Relaxed structures from a DFT study of these cases:
- a 2-atom Ag cluster on TiN(111), with a full layer of F in the places of the next N
- a single Ag adatom on TiN(111), with a full layer of F in the places of the next N
- a 3-atom Ag cluster on TiN(111), with a full layer of F in the places of the next N
- a 4-atom Ag cluster on TiN(111), with a full layer of F in the places of the next N
- a 5-atom Ag cluster on TiN(111), with a full layer of F in the places of the next N
- a 6-atom Ag cluster on TiN(111), with a full layer of F in the places of the next N

They can include metastable forms and reference structures, such as a clean host or a free molecule. Learned potentials proposed many of the starting structures, and made any amorphous part.

A slab (Ag6F12N36O12Ti48), relaxed in RPBE with the first 48 atoms held:
114
Lattice="10.3475 0 0 -5.1737 8.9612 0 0 0 27.9" pbc="T T F"
O 1.725 0 2
O 6.898 0 2
O -0.862 1.494 2
O 4.311 1.494 2
O 1.725 2.987 2
O 6.898 2.987 2
O -0.862 4.481 2
O 4.311 4.481 2
O -3.449 5.974 2
O 1.725 5.974 2
O -0.862 7.468 2
O 4.311 7.468 2
Ti 3.449 0 2.95
Ti 8.623 0 2.95
Ti 0.862 1.494 2.95
Ti 6.036 1.494 2.95
Ti -1.725 2.987 2.95
Ti 3.449 2.987 2.95
Ti 0.862 4.481 2.95
Ti 6.036 4.481 2.95
Ti -1.725 5.974 2.95
Ti 3.449 5.974 2.95
Ti -4.312 7.468 2.95
Ti 0.862 7.468 2.95
N 0 0 4.17
N 5.174 0 4.17
N 2.587 1.494 4.17
N 7.761 1.494 4.17
N 0 2.987 4.17
N 5.174 2.987 4.17
N -2.587 4.481 4.17
N 2.587 4.481 4.17
N 0 5.974 4.17
N 5.174 5.974 4.17
N -2.587 7.468 4.17
N 2.587 7.468 4.17
Ti 1.725 0 5.389
Ti 6.898 0 5.389
Ti -0.862 1.494 5.389
Ti 4.311 1.494 5.389
Ti 1.725 2.987 5.389
Ti 6.898 2.987 5.389
Ti -0.862 4.481 5.389
Ti 4.311 4.481 5.389
Ti -3.449 5.974 5.389
Ti 1.725 5.974 5.389
Ti -0.862 7.468 5.389
Ti 4.311 7.468 5.389
N 3.449 -0.001 6.659
N 8.623 -0.001 6.658
N 0.862 1.493 6.659
N 6.036 1.493 6.659
N -1.725 2.987 6.659
N 3.449 2.987 6.658
N 0.862 4.481 6.659
N 6.036 4.48 6.659
N -1.725 5.974 6.658
N 3.449 5.974 6.659
N -4.311 7.467 6.659
N 0.863 7.467 6.659
Ti 2.587 1.493 7.924
Ti 7.761 1.492 7.924
Ti -0.001 2.986 7.923
Ti 5.172 2.986 7.924
Ti -2.586 4.48 7.923
Ti 2.588 4.479 7.923
Ti -0.001 5.973 7.925
Ti 5.174 5.974 7.924
Ti -2.586 7.466 7.925
Ti 2.587 7.467 7.924
Ti -0.001 8.96 7.923
Ti 5.173 8.96 7.923
N 4.311 1.492 9.157
N 9.484 1.492 9.156
N 1.725 2.986 9.158
N 6.898 2.985 9.161
N -0.863 4.48 9.157
N 4.311 4.48 9.156
N -3.447 5.973 9.16
N 1.724 5.973 9.161
N -0.863 7.465 9.158
N 4.311 7.468 9.157
N -3.449 8.96 9.161
N 1.725 8.96 9.159
Ti 0.859 1.494 10.266
Ti 6.032 1.49 10.267
Ti -1.722 2.986 10.266
Ti 3.451 2.987 10.267
Ti 0.86 4.478 10.268
Ti 6.033 4.481 10.267
Ti -1.722 5.972 10.27
Ti 3.452 5.973 10.267
Ti 0.859 7.468 10.268
Ti 6.033 7.465 10.268
Ti -1.721 8.959 10.268
Ti 3.451 8.96 10.267
F 0 0.002 11.576
F 2.586 1.494 11.568
F 7.76 1.491 11.568
F -0.001 2.984 11.576
F 5.174 2.986 11.573
F 2.588 4.479 11.569
F 7.758 4.473 11.57
F 0.002 5.971 11.574
F 5.172 5.973 11.57
F -2.588 7.467 11.569
F 2.588 7.467 11.57
F 0 8.96 11.579
Ag -1.407 3.955 15.794
Ag 0.128 6.22 15.888
Ag -2.697 6.37 15.867
Ag 1.571 8.551 15.88
Ag -1.158 8.737 15.908
Ag -3.9 8.82 15.951

A slab (Ag6F12N36O12Ti48), relaxed in PBEsol with the first 48 atoms held:
114
Lattice="10.3475 0 0 -5.1737 8.9612 0 0 0 27.9" pbc="T T F"
O 1.725 0 2
O 6.898 0 2
O -0.862 1.494 2
O 4.311 1.494 2
O 1.725 2.987 2
O 6.898 2.987 2
O -0.862 4.481 2
O 4.311 4.481 2
O -3.449 5.974 2
O 1.725 5.974 2
O -0.862 7.468 2
O 4.311 7.468 2
Ti 3.449 0 2.95
Ti 8.623 0 2.95
Ti 0.862 1.494 2.95
Ti 6.036 1.494 2.95
Ti -1.725 2.987 2.95
Ti 3.449 2.987 2.95
Ti 0.862 4.481 2.95
Ti 6.036 4.481 2.95
Ti -1.725 5.974 2.95
Ti 3.449 5.974 2.95
Ti -4.312 7.468 2.95
Ti 0.862 7.468 2.95
N 0 0 4.17
N 5.174 0 4.17
N 2.587 1.494 4.17
N 7.761 1.494 4.17
N 0 2.987 4.17
N 5.174 2.987 4.17
N -2.587 4.481 4.17
N 2.587 4.481 4.17
N 0 5.974 4.17
N 5.174 5.974 4.17
N -2.587 7.468 4.17
N 2.587 7.468 4.17
Ti 1.725 0 5.389
Ti 6.898 0 5.389
Ti -0.862 1.494 5.389
Ti 4.311 1.494 5.389
Ti 1.725 2.987 5.389
Ti 6.898 2.987 5.389
Ti -0.862 4.481 5.389
Ti 4.311 4.481 5.389
Ti -3.449 5.974 5.389
Ti 1.725 5.974 5.389
Ti -0.862 7.468 5.389
Ti 4.311 7.468 5.389
N 3.449 0 6.612
N 8.623 0 6.612
N 0.862 1.493 6.612
N 6.036 1.494 6.612
N -1.725 2.987 6.612
N 3.449 2.987 6.611
N 0.862 4.481 6.612
N 6.036 4.481 6.612
N -1.725 5.974 6.611
N 3.448 5.975 6.612
N -4.311 7.468 6.612
N 0.863 7.468 6.613
Ti 5.174 0 7.849
Ti 10.346 0 7.849
Ti 2.587 1.495 7.848
Ti 7.761 1.493 7.85
Ti -0.001 2.987 7.85
Ti 5.172 2.987 7.849
Ti -2.587 4.481 7.849
Ti 2.588 4.48 7.848
Ti -0.001 5.974 7.849
Ti 5.173 5.975 7.849
Ti -2.586 7.468 7.85
Ti 2.587 7.469 7.851
N -0.863 1.493 9.05
N 4.312 1.495 9.048
N 1.725 2.986 9.048
N -0.863 4.48 9.049
N 4.31 4.481 9.047
N -3.45 5.975 9.05
N -0.863 7.468 9.049
N 4.31 7.469 9.05
N 1.725 -0.001 9.053
N 6.899 0.001 9.051
N 6.899 2.988 9.053
N 1.724 5.975 9.054
Ti 3.454 0.003 10.124
Ti 8.624 0.001 10.124
Ti 0.862 1.495 10.124
Ti 6.034 1.493 10.124
Ti -1.721 2.987 10.126
Ti 3.45 2.988 10.123
Ti 0.862 4.476 10.123
Ti 6.031 4.484 10.124
Ti -1.724 5.974 10.123
Ti 3.452 5.973 10.125
Ti 0.858 7.471 10.125
Ti 6.032 7.465 10.125
F 0 0.001 11.386
F 5.174 0.006 11.382
F 2.586 1.496 11.376
F 7.76 1.492 11.384
F 0.005 2.984 11.381
F 5.173 2.987 11.377
F 2.588 4.481 11.377
F 7.754 4.482 11.369
F 0 5.968 11.367
F 5.17 5.973 11.383
F -2.584 7.471 11.367
F 2.588 7.469 11.388
Ag 1.329 7.094 14.558
Ag 8.376 2.982 14.697
Ag -0.282 5.006 14.722
Ag -1.264 7.54 14.73
Ag -3.879 7.89 14.714
Ag -2.968 5.421 14.772

A slab (Ag6F12N36O12Ti48), relaxed in RPBE with the first 48 atoms held:
114
Lattice="10.3475 0 0 -5.1737 8.9612 0 0 0 27.9" pbc="T T F"
O 1.725 0 2
O 6.898 0 2
O -0.862 1.494 2
O 4.311 1.494 2
O 1.725 2.987 2
O 6.898 2.987 2
O -0.862 4.481 2
O 4.311 4.481 2
O -3.449 5.974 2
O 1.725 5.974 2
O -0.862 7.468 2
O 4.311 7.468 2
Ti 3.449 0 2.95
Ti 8.623 0 2.95
Ti 0.862 1.494 2.95
Ti 6.036 1.494 2.95
Ti -1.725 2.987 2.95
Ti 3.449 2.987 2.95
Ti 0.862 4.481 2.95
Ti 6.036 4.481 2.95
Ti -1.725 5.974 2.95
Ti 3.449 5.974 2.95
Ti -4.312 7.468 2.95
Ti 0.862 7.468 2.95
N 0 0 4.17
N 5.174 0 4.17
N 2.587 1.494 4.17
N 7.761 1.494 4.17
N 0 2.987 4.17
N 5.174 2.987 4.17
N -2.587 4.481 4.17
N 2.587 4.481 4.17
N 0 5.974 4.17
N 5.174 5.974 4.17
N -2.587 7.468 4.17
N 2.587 7.468 4.17
Ti 1.725 0 5.389
Ti 6.898 0 5.389
Ti -0.862 1.494 5.389
Ti 4.311 1.494 5.389
Ti 1.725 2.987 5.389
Ti 6.898 2.987 5.389
Ti -0.862 4.481 5.389
Ti 4.311 4.481 5.389
Ti -3.449 5.974 5.389
Ti 1.725 5.974 5.389
Ti -0.862 7.468 5.389
Ti 4.311 7.468 5.389
N 3.449 0 6.658
N 8.623 0.001 6.659
N 0.862 1.494 6.66
N 6.037 1.493 6.659
N -1.725 2.987 6.659
N 3.448 2.987 6.659
N 0.863 4.481 6.659
N 6.037 4.481 6.66
N -1.725 5.974 6.659
N 3.449 5.974 6.658
N -4.311 7.468 6.659
N 0.862 7.468 6.66
Ti 5.172 0.002 7.924
Ti 2.589 1.493 7.925
Ti 7.761 1.494 7.926
Ti -0.002 2.989 7.922
Ti 5.172 2.985 7.92
Ti -2.584 4.48 7.926
Ti 2.587 4.481 7.926
Ti -0.001 5.972 7.925
Ti 5.172 5.976 7.925
Ti -2.586 7.468 7.922
Ti 2.59 7.468 7.921
Ti 5.173 8.96 7.925
N 1.725 0 9.161
N 6.899 0.002 9.163
N 4.311 1.493 9.15
N 9.483 1.494 9.161
N 1.725 2.988 9.164
N 6.901 2.986 9.162
N -0.863 4.48 9.153
N 4.309 4.481 9.158
N -3.448 5.975 9.162
N 1.726 5.971 9.162
N -0.864 7.467 9.159
N 4.311 7.468 9.151
Ti 3.453 0.004 10.268
Ti 0.859 1.494 10.271
Ti 6.025 1.497 10.268
Ti -1.716 2.993 10.272
Ti 3.458 2.98 10.268
Ti 0.851 4.479 10.272
Ti 6.032 4.477 10.267
Ti -1.719 5.97 10.269
Ti 3.454 5.982 10.268
Ti 0.862 7.465 10.267
Ti 6.029 7.469 10.269
Ti 3.455 8.953 10.269
F 2.589 1.492 11.577
F 7.758 1.491 11.565
F 0.003 2.986 11.585
F 5.173 2.991 11.579
F 2.59 4.48 11.563
F 7.755 4.481 11.575
F 0.002 5.977 11.58
F 5.176 5.971 11.576
F -2.587 7.468 11.564
F 2.584 7.467 11.574
F 0.001 8.958 11.573
F 5.173 8.959 11.582
Ag 2.331 4.012 15.739
Ag 0.088 5.807 15.713
Ag 1.307 1.31 15.832
Ag -2.33 4.241 15.808
Ag 8.766 1.457 15.873
Ag -0.018 3.395 16.98

A slab (Ag6F12N36O12Ti48), relaxed in PBEsol with the first 48 atoms held:
114
Lattice="10.3475 0 0 -5.1737 8.9612 0 0 0 27.9" pbc="T T F"
O 1.725 0 2
O 6.898 0 2
O -0.862 1.494 2
O 4.311 1.494 2
O 1.725 2.987 2
O 6.898 2.987 2
O -0.862 4.481 2
O 4.311 4.481 2
O -3.449 5.974 2
O 1.725 5.974 2
O -0.862 7.468 2
O 4.311 7.468 2
Ti 3.449 0 2.95
Ti 8.623 0 2.95
Ti 0.862 1.494 2.95
Ti 6.036 1.494 2.95
Ti -1.725 2.987 2.95
Ti 3.449 2.987 2.95
Ti 0.862 4.481 2.95
Ti 6.036 4.481 2.95
Ti -1.725 5.974 2.95
Ti 3.449 5.974 2.95
Ti -4.312 7.468 2.95
Ti 0.862 7.468 2.95
N 0 0 4.17
N 5.174 0 4.17
N 2.587 1.494 4.17
N 7.761 1.494 4.17
N 0 2.987 4.17
N 5.174 2.987 4.17
N -2.587 4.481 4.17
N 2.587 4.481 4.17
N 0 5.974 4.17
N 5.174 5.974 4.17
N -2.587 7.468 4.17
N 2.587 7.468 4.17
Ti 1.725 0 5.389
Ti 6.898 0 5.389
Ti -0.862 1.494 5.389
Ti 4.311 1.494 5.389
Ti 1.725 2.987 5.389
Ti 6.898 2.987 5.389
Ti -0.862 4.481 5.389
Ti 4.311 4.481 5.389
Ti -3.449 5.974 5.389
Ti 1.725 5.974 5.389
Ti -0.862 7.468 5.389
Ti 4.311 7.468 5.389
N 3.449 0 6.612
N 8.623 0.001 6.612
N 0.863 1.494 6.613
N 6.037 1.493 6.612
N -1.725 2.987 6.612
N 3.448 2.987 6.612
N 0.863 4.481 6.613
N 6.036 4.481 6.613
N -1.724 5.974 6.612
N 3.449 5.973 6.612
N -4.311 7.468 6.612
N 0.862 7.468 6.613
Ti -0.001 2.989 7.848
Ti 5.173 2.986 7.846
Ti -2.587 7.468 7.846
Ti 2.589 7.467 7.846
Ti 5.172 0.001 7.851
Ti 2.588 1.493 7.851
Ti 7.761 1.494 7.851
Ti -2.585 4.48 7.851
Ti 2.587 4.481 7.851
Ti -0.001 5.973 7.851
Ti 5.172 5.976 7.851
Ti 5.173 8.96 7.851
N 4.311 1.492 9.046
N -0.863 4.481 9.049
N -0.863 7.467 9.05
N 4.312 7.467 9.046
N 1.725 0 9.052
N 6.899 0.003 9.052
N 9.483 1.493 9.051
N 1.726 2.988 9.054
N 6.9 2.986 9.053
N 4.309 4.481 9.051
N -3.449 5.974 9.052
N 1.725 5.972 9.053
Ti 3.451 -0.001 10.124
Ti 0.858 1.496 10.125
Ti 6.028 1.497 10.125
Ti -1.718 2.989 10.128
Ti 3.457 2.982 10.125
Ti 0.855 4.477 10.128
Ti 6.031 4.477 10.123
Ti -1.724 5.975 10.125
Ti 3.451 5.982 10.125
Ti 0.865 7.469 10.122
Ti 6.034 7.469 10.124
Ti 3.452 8.954 10.124
F 2.586 1.488 11.38
F 7.759 1.487 11.376
F 0.001 2.988 11.375
F 5.174 2.99 11.385
F 2.594 4.48 11.376
F 7.751 4.483 11.381
F 0 5.983 11.381
F 5.175 5.973 11.378
F -2.587 7.468 11.378
F 2.585 7.47 11.383
F -5.172 8.96 11.382
F 0.001 8.959 11.376
Ag 8.877 1.581 14.417
Ag 2.208 4.041 14.435
Ag 1.27 1.462 14.454
Ag -2.222 4.217 14.453
Ag 0.058 5.743 14.467
Ag -0.032 3.401 15.681
